Relaxed structures: F-43m CdSe(110) on Fm-3m BaSe(100)

5 cells of CdSe(110) on 6 of BaSe(100), with [1-11] along [01-3]; the film is strained by +2.6% and −3.3% in the plane and −0.2% along its normal. The learned potential PET-MAD placed the film on the substrate, for up to three pairs of terminations. DFT then relaxed up to 6 Å on each side of the interface, with the rest of the substrate held and the rest of the film rigid, and the same atoms of each slab alone.

The interface (36 Ba, 55 Cd and 91 Se atoms), relaxed in r2SCAN+rVV10:
182
Lattice="4.6734 9.3468 0 -9.3468 9.3468 0 0 0 56" pbc="T T F"
Se 0.002 0.005 7.492
Ba -2.334 2.341 7.514
Se -4.672 4.679 7.492
Se 0.002 4.679 7.492
Ba -7.008 7.014 7.514
Ba -2.334 7.014 7.514
Ba 2.339 7.014 7.514
Se -4.672 9.352 7.492
Se 0.002 9.352 7.492
Ba -7.008 11.687 7.514
Ba -2.334 11.687 7.514
Se -4.672 14.026 7.492
Ba 0.003 0.005 10.744
Se -2.335 2.343 10.75
Ba -4.67 4.679 10.744
Ba 0.003 4.679 10.744
Se -7.008 7.017 10.75
Se -2.335 7.017 10.75
Se 2.338 7.017 10.75
Ba -4.67 9.352 10.744
Ba 0.003 9.352 10.744
Se -7.008 11.69 10.75
Se -2.335 11.69 10.75
Ba -4.67 14.026 10.744
Se 0 0 14.065
Ba -2.337 2.337 14.065
Se -4.673 4.673 14.065
Se 0 4.673 14.065
Ba -7.01 7.01 14.065
Ba -2.337 7.01 14.065
Ba 2.337 7.01 14.065
Se -4.673 9.347 14.065
Se 0 9.347 14.065
Ba -7.01 11.684 14.065
Ba -2.337 11.684 14.065
Se -4.673 14.02 14.065
Ba 0 0 17.369
Se -2.337 2.337 17.369
Ba -4.673 4.673 17.369
Ba 0 4.673 17.369
Se -7.01 7.01 17.369
Se -2.337 7.01 17.369
Se 2.337 7.01 17.369
Ba -4.673 9.347 17.369
Ba 0 9.347 17.369
Se -7.01 11.684 17.369
Se -2.337 11.684 17.369
Ba -4.673 14.02 17.369
Se -0.025 4.676 20.629
Ba 2.319 7.064 20.613
Ba -2.347 11.693 20.607
Se -4.732 14.027 20.586
Se -4.588 4.634 20.715
Ba -2.363 7.028 20.712
Se -4.708 9.341 20.733
Se -0.049 9.371 20.728
Ba 2.388 11.621 20.686
Ba -7.031 11.677 20.696
Ba -2.303 16.309 20.657
Se -9.263 9.308 20.778
Se 2.169 7.157 23.719
Se -2.411 11.803 23.716
Ba -4.713 14.059 23.775
Se -1.987 2.175 23.943
Ba 0.017 4.812 23.872
Se -2.26 16.082 23.876
Ba 0.027 13.82 24.024
Ba -4.675 9.465 24.084
Ba -0.075 9.475 24.079
Ba -4.61 18.389 24.207
Se -2.493 6.966 24.267
Se -7 11.786 24.285
Cd -1.393 2.433 26.67
Cd -6.775 13.042 26.71
Se -5.349 15.431 26.671
Cd -2.745 15.571 26.718
Cd -3.399 7.434 26.826
Se -2.536 9.913 26.783
Se -5.981 8.339 26.909
Se 0.701 11.946 26.86
Se 0.1 4.528 26.995
Cd -0.242 9.777 27.884
Se -0.29 0.661 28.565
Cd 3.467 7.521 28.785
Cd -3.321 11.416 28.783
Se -2.215 13.831 28.781
Se -5.891 11.908 28.921
Cd -7.006 9.534 28.974
Se -3.038 6.183 29.078
Cd 0.315 13.26 29.099
Cd -0.481 5.673 29.24
Se 0.853 7.962 29.247
Cd -0.892 1.796 30.916
Se -2.623 10.059 31.024
Cd -2.808 15.034 31.046
Cd -3.784 7.688 31.121
Se -6.385 8.104 31.109
Se 1.207 11.832 31.123
Cd -6.501 13.26 31.094
Se -5.377 15.63 31.082
Se 0.235 4.189 31.246
Cd -0.056 9.538 31.219
Se -0.262 0.627 33.246
Cd -0.477 5.732 33.246
Se -3.066 6.235 33.246
Cd 3.261 7.602 33.246
Se 0.673 8.105 33.246
Cd -7.02 9.471 33.246
Cd -3.281 11.34 33.246
Se -5.87 11.843 33.246
Cd 0.457 13.21 33.246
Se -2.131 13.713 33.246
Cd -0.945 1.994 35.403
Se 0.206 4.366 35.402
Cd -3.749 7.602 35.403
Se -6.337 8.105 35.402
Cd -0.01 9.471 35.403
Se -2.599 9.974 35.402
Se 1.14 11.843 35.402
Cd -6.553 13.21 35.403
Cd -2.814 15.079 35.403
Se -5.403 15.582 35.402
Se -0.262 0.627 37.559
Cd -0.477 5.732 37.559
Se -3.066 6.235 37.559
Cd 3.261 7.602 37.559
Se 0.673 8.105 37.559
Cd -7.02 9.471 37.559
Cd -3.281 11.34 37.559
Se -5.87 11.843 37.559
Cd 0.457 13.21 37.559
Se -2.131 13.713 37.559
Cd -0.945 1.994 39.716
Se 0.206 4.366 39.715
Cd -3.749 7.602 39.716
Se -6.337 8.105 39.715
Cd -0.01 9.471 39.716
Se -2.599 9.974 39.715
Se 1.14 11.843 39.715
Cd -6.553 13.21 39.716
Cd -2.814 15.079 39.716
Se -5.403 15.582 39.715
Se -0.262 0.627 41.872
Cd -0.477 5.732 41.872
Se -3.066 6.235 41.872
Cd 3.261 7.602 41.872
Se 0.673 8.105 41.872
Cd -7.02 9.471 41.872
Cd -3.281 11.34 41.872
Se -5.87 11.843 41.872
Cd 0.457 13.21 41.872
Se -2.131 13.713 41.872
Cd -0.965 2.036 43.966
Cd -3.769 7.644 43.966
Cd -0.03 9.514 43.966
Cd -6.573 13.252 43.966
Cd -2.834 15.122 43.966
Se 0.183 4.411 44.067
Se -6.36 8.149 44.067
Se -2.621 10.019 44.067
Se 1.118 11.888 44.067
Se -5.425 15.627 44.067
Se -0.271 0.64 46.114
Se -3.075 6.248 46.114
Se 0.663 8.117 46.114
Se -5.879 11.856 46.114
Se -2.141 13.725 46.114
Cd -0.485 5.744 46.307
Cd 3.253 7.613 46.307
Cd -7.028 9.483 46.307
Cd -3.289 11.352 46.307
Cd 0.449 13.221 46.307
Cd -1.164 2.418 47.753
Cd -3.968 8.026 47.753
Cd -0.229 9.896 47.753
Cd -6.772 13.634 47.753
Cd -3.033 15.504 47.753
Se 0.132 4.502 48.52
Se -6.411 8.24 48.52
Se -2.672 10.11 48.52
Se 1.067 11.979 48.52
Se -5.476 15.718 48.52

The strained slab of F-43m CdSe(110) alone (55 Cd and 55 Se atoms), relaxed in r2SCAN+rVV10:
110
Lattice="4.6734 9.3468 0 -9.3468 9.3468 0 0 0 35.84" pbc="T T F"
Se 0.132 4.487 6.96
Se -6.411 8.224 6.96
Se -2.672 10.094 6.961
Se 1.067 11.964 6.961
Se -5.477 15.702 6.96
Cd -1.164 2.403 7.728
Cd -3.968 8.01 7.727
Cd -0.229 9.88 7.727
Cd -6.772 13.619 7.727
Cd -3.034 15.487 7.727
Cd -0.486 5.729 9.171
Cd 3.253 7.598 9.172
Cd -7.029 9.467 9.171
Cd -3.29 11.336 9.172
Cd 0.448 13.206 9.171
Se -0.271 0.622 9.368
Se -3.075 6.231 9.367
Se 0.664 8.1 9.367
Se -5.879 11.838 9.367
Se -2.141 13.708 9.367
Se 0.184 4.394 11.41
Se -6.359 8.133 11.411
Se -2.62 10.002 11.411
Se 1.119 11.871 11.41
Se -5.424 15.61 11.411
Cd -0.964 2.02 11.512
Cd -3.769 7.628 11.512
Cd -0.03 9.498 11.512
Cd -6.573 13.236 11.512
Cd -2.834 15.106 11.512
Se -0.261 0.609 13.607
Cd -0.477 5.715 13.607
Se -3.065 6.218 13.607
Cd 3.262 7.584 13.607
Se 0.674 8.087 13.607
Cd -7.019 9.453 13.607
Cd -3.281 11.323 13.607
Se -5.869 11.826 13.607
Cd 0.458 13.192 13.607
Se -2.13 13.695 13.607
Cd -0.944 1.976 15.763
Se 0.206 4.348 15.763
Cd -3.748 7.584 15.763
Se -6.336 8.087 15.763
Cd -0.009 9.453 15.763
Se -2.598 9.956 15.763
Se 1.141 11.826 15.763
Cd -6.552 13.192 15.763
Cd -2.813 15.061 15.763
Se -5.402 15.564 15.763
Se -0.261 0.609 17.919
Cd -0.477 5.715 17.92
Se -3.065 6.218 17.919
Cd 3.262 7.584 17.92
Se 0.674 8.087 17.919
Cd -7.019 9.453 17.92
Cd -3.281 11.323 17.92
Se -5.869 11.826 17.919
Cd 0.458 13.192 17.92
Se -2.13 13.695 17.919
Cd -0.944 1.976 20.076
Se 0.206 4.348 20.076
Cd -3.748 7.584 20.076
Se -6.336 8.087 20.076
Cd -0.009 9.453 20.076
Se -2.598 9.956 20.076
Se 1.141 11.826 20.076
Cd -6.552 13.192 20.076
Cd -2.813 15.061 20.076
Se -5.402 15.564 20.076
Se -0.261 0.609 22.233
Cd -0.477 5.715 22.233
Se -3.065 6.218 22.233
Cd 3.262 7.584 22.233
Se 0.674 8.087 22.233
Cd -7.019 9.453 22.233
Cd -3.281 11.323 22.233
Se -5.869 11.826 22.233
Cd 0.458 13.192 22.233
Se -2.13 13.695 22.233
Cd -0.964 2.018 24.327
Cd -3.768 7.627 24.327
Cd -0.029 9.496 24.327
Cd -6.572 13.235 24.327
Cd -2.833 15.104 24.327
Se 0.184 4.393 24.428
Se -6.359 8.132 24.428
Se -2.62 10.001 24.428
Se 1.119 11.871 24.428
Se -5.424 15.609 24.428
Se -0.271 0.622 26.474
Se -3.074 6.23 26.474
Se 0.664 8.1 26.474
Se -5.879 11.838 26.474
Se -2.14 13.708 26.474
Cd -0.485 5.726 26.668
Cd 3.254 7.596 26.668
Cd -7.027 9.465 26.668
Cd -3.289 11.334 26.668
Cd 0.45 13.204 26.668
Cd -1.163 2.4 28.114
Cd -3.967 8.008 28.114
Cd -0.228 9.878 28.114
Cd -6.771 13.617 28.114
Cd -3.032 15.486 28.114
Se 0.133 4.484 28.88
Se -6.41 8.223 28.88
Se -2.671 10.092 28.88
Se 1.068 11.962 28.88
Se -5.475 15.7 28.88
